Relaxed structures from a DFT study of P on Si's site in Si3N4 (P63/m)

They can include metastable forms and reference structures, such as a clean host or a free molecule. Learned potentials proposed many of the starting structures, and made any amorphous part.

A periodic cell (N96PSi71, charge -2, net moment 1 μB), relaxed in HSE06:
168
Lattice="0 -13.173 0 11.4082 -6.5865 0 -3.8027 6.5865 11.6245" pbc="T T T"
N 8.637 -15.371 0.726
Si 5.337 -14.716 0.725
Si 10.018 -14.334 0.725
N 5.259 -12.956 0.727
N 8.973 -11.214 0.727
N 1.44 -11.076 0.721
Si -0.188 -10.491 0.724
Si 7.389 -10.505 0.721
N -0.002 -8.771 0.725
N 7.601 -8.79 0.722
N 4.823 -8.731 0.734
Si 1.594 -8.108 0.727
Si 9.195 -8.125 0.734
Si 6.237 -7.733 0.727
N 1.399 -6.387 0.729
N 8.999 -6.394 0.731
N 5.171 -4.727 0.726
Si 3.617 -3.856 0.728
N 3.893 -2.267 0.747
N 0.954 -2.237 0.765
P 0.914 -0.53 1.054
N 10.404 -17.585 2.178
Si 7.813 -15.846 2.181
N 6.269 -15.105 2.191
N 9.97 -13.392 2.179
N 2.196 -13.318 2.189
Si 5.197 -12.029 2.164
Si 9.799 -11.671 2.184
Si 2.229 -11.585 2.183
N 3.83 -10.966 2.196
N 6.591 -10.988 2.185
Si 4.022 -9.249 2.181
N 9.959 -8.651 2.205
N 2.436 -8.545 2.185
N 6.225 -6.804 2.197
Si 1.392 -5.44 2.182
Si 8.996 -5.436 2.177
Si 6.016 -5.078 2.171
N -0.017 -4.438 2.206
N 2.784 -4.437 2.179
N 7.613 -4.396 2.185
Si 0.165 -2.726 2.207
N 8.637 -15.37 3.64
Si 5.388 -14.694 3.613
Si 10.019 -14.331 3.634
N 5.197 -12.963 3.631
N 8.967 -11.219 3.641
N 1.399 -11.117 3.65
Si -0.208 -10.485 3.634
Si 7.39 -10.502 3.639
N -0.003 -8.771 3.628
N 4.817 -8.753 3.642
Si 1.593 -8.108 3.638
Si 9.181 -8.12 3.645
Si 6.224 -7.742 3.644
N 1.407 -6.388 3.642
N 9.025 -6.389 3.634
N 5.177 -4.609 3.627
Si 3.583 -3.897 3.606
N 1.006 -2.215 3.642
N 3.787 -2.177 3.64
Si 2.387 -1.156 3.578
N 7.592 -8.788 3.666
Si 5.177 -12.02 5.083
Si 2.206 -11.648 5.084
N 3.801 -10.976 5.097
N 6.581 -10.999 5.092
Si 4.01 -9.261 5.091
N 2.432 -8.549 5.093
N -1.418 -6.797 5.083
N 6.192 -6.787 5.093
Si 1.385 -5.432 5.086
Si 8.989 -5.432 5.084
Si -1.596 -5.075 5.091
Si 6.009 -5.059 5.079
N -0.005 -4.399 5.097
N 2.787 -4.409 5.079
N 7.605 -4.395 5.085
Si 0.209 -2.684 5.095
Si 7.814 -2.677 5.086
N -1.379 -1.975 5.096
N 6.229 -1.967 5.081
N 2.373 -0.203 5.062
N -1.013 2.171 5.086
N 8.625 -15.358 6.536
N 5.213 -12.966 6.54
N 1.375 -11.202 6.543
N 8.979 -11.199 6.537
Si -0.21 -10.495 6.545
Si 7.397 -10.499 6.543
N 0.001 -8.781 6.523
N 4.823 -8.761 6.541
N 7.604 -8.779 6.549
Si 1.591 -8.104 6.547
Si 9.198 -8.103 6.546
Si -1.385 -7.74 6.545
Si 6.223 -7.738 6.544
N 1.416 -6.378 6.54
N 9.013 -6.378 6.54
N 5.178 -4.608 6.537
Si 3.589 -3.904 6.53
N 1.02 -2.173 6.541
N 3.803 -2.189 6.534
Si 5.397 -1.52 6.535
Si 2.421 -1.147 6.518
Si 5.185 -12.016 7.994
N 3.804 -10.977 7.991
N 6.585 -10.993 7.994
Si 4.011 -9.26 7.996
N 2.432 -8.553 7.992
N -1.426 -6.796 7.973
N 6.187 -6.784 7.991
Si 1.382 -5.43 7.997
Si -1.594 -5.076 8.002
Si 6.017 -5.056 7.99
N 0.003 -4.388 7.988
N 2.786 -4.403 7.985
N 7.607 -4.386 7.99
Si 0.213 -2.674 7.996
Si 7.831 -2.666 8.004
N -1.367 -1.954 7.993
N 6.236 -1.968 7.988
N 2.404 -0.202 7.979
Si -2.417 1.162 7.996
Si 2.209 1.523 7.998
N -1.013 2.175 7.995
Si 7.403 -10.481 9.443
N 0.006 -8.773 9.414
N 4.834 -8.774 9.44
N 7.598 -8.762 9.448
Si 6.217 -7.734 9.446
N 1.437 -6.372 9.438
N 5.18 -4.615 9.444
N -2.409 -4.513 9.418
Si 3.59 -3.913 9.444
N 1.025 -2.154 9.438
N 3.812 -2.199 9.429
Si -2.211 -1.516 9.446
Si 5.402 -1.521 9.445
Si 2.438 -1.154 9.432
N -2.403 0.207 9.441
N 5.221 0.205 9.445
N 1.377 1.966 9.449
Si 1.59 -8.103 9.46
Si -1.369 -7.697 9.51
Si -0.211 2.696 9.464
N -2.775 4.405 9.453
N -1.377 -6.68 10.796
Si 5.192 -12.02 10.904
N 3.81 -10.982 10.895
N 6.604 -11.004 10.9
Si 4.008 -9.259 10.897
N 2.463 -8.524 10.888
N 6.177 -6.793 10.9
Si 1.362 -5.438 10.905
Si -1.556 -5.052 10.865
Si 6.013 -5.069 10.901
N 2.783 -4.405 10.892
N 7.606 -4.408 10.902
N 0.029 -4.342 10.897
Si 7.828 -2.695 10.898
Si 0.223 -2.648 10.899
N 6.228 -1.983 10.896
N -1.361 -1.937 10.896
N 2.426 -0.218 10.884
Si -2.404 1.155 10.902
Si 2.213 1.507 10.906
N -1.011 2.156 10.897
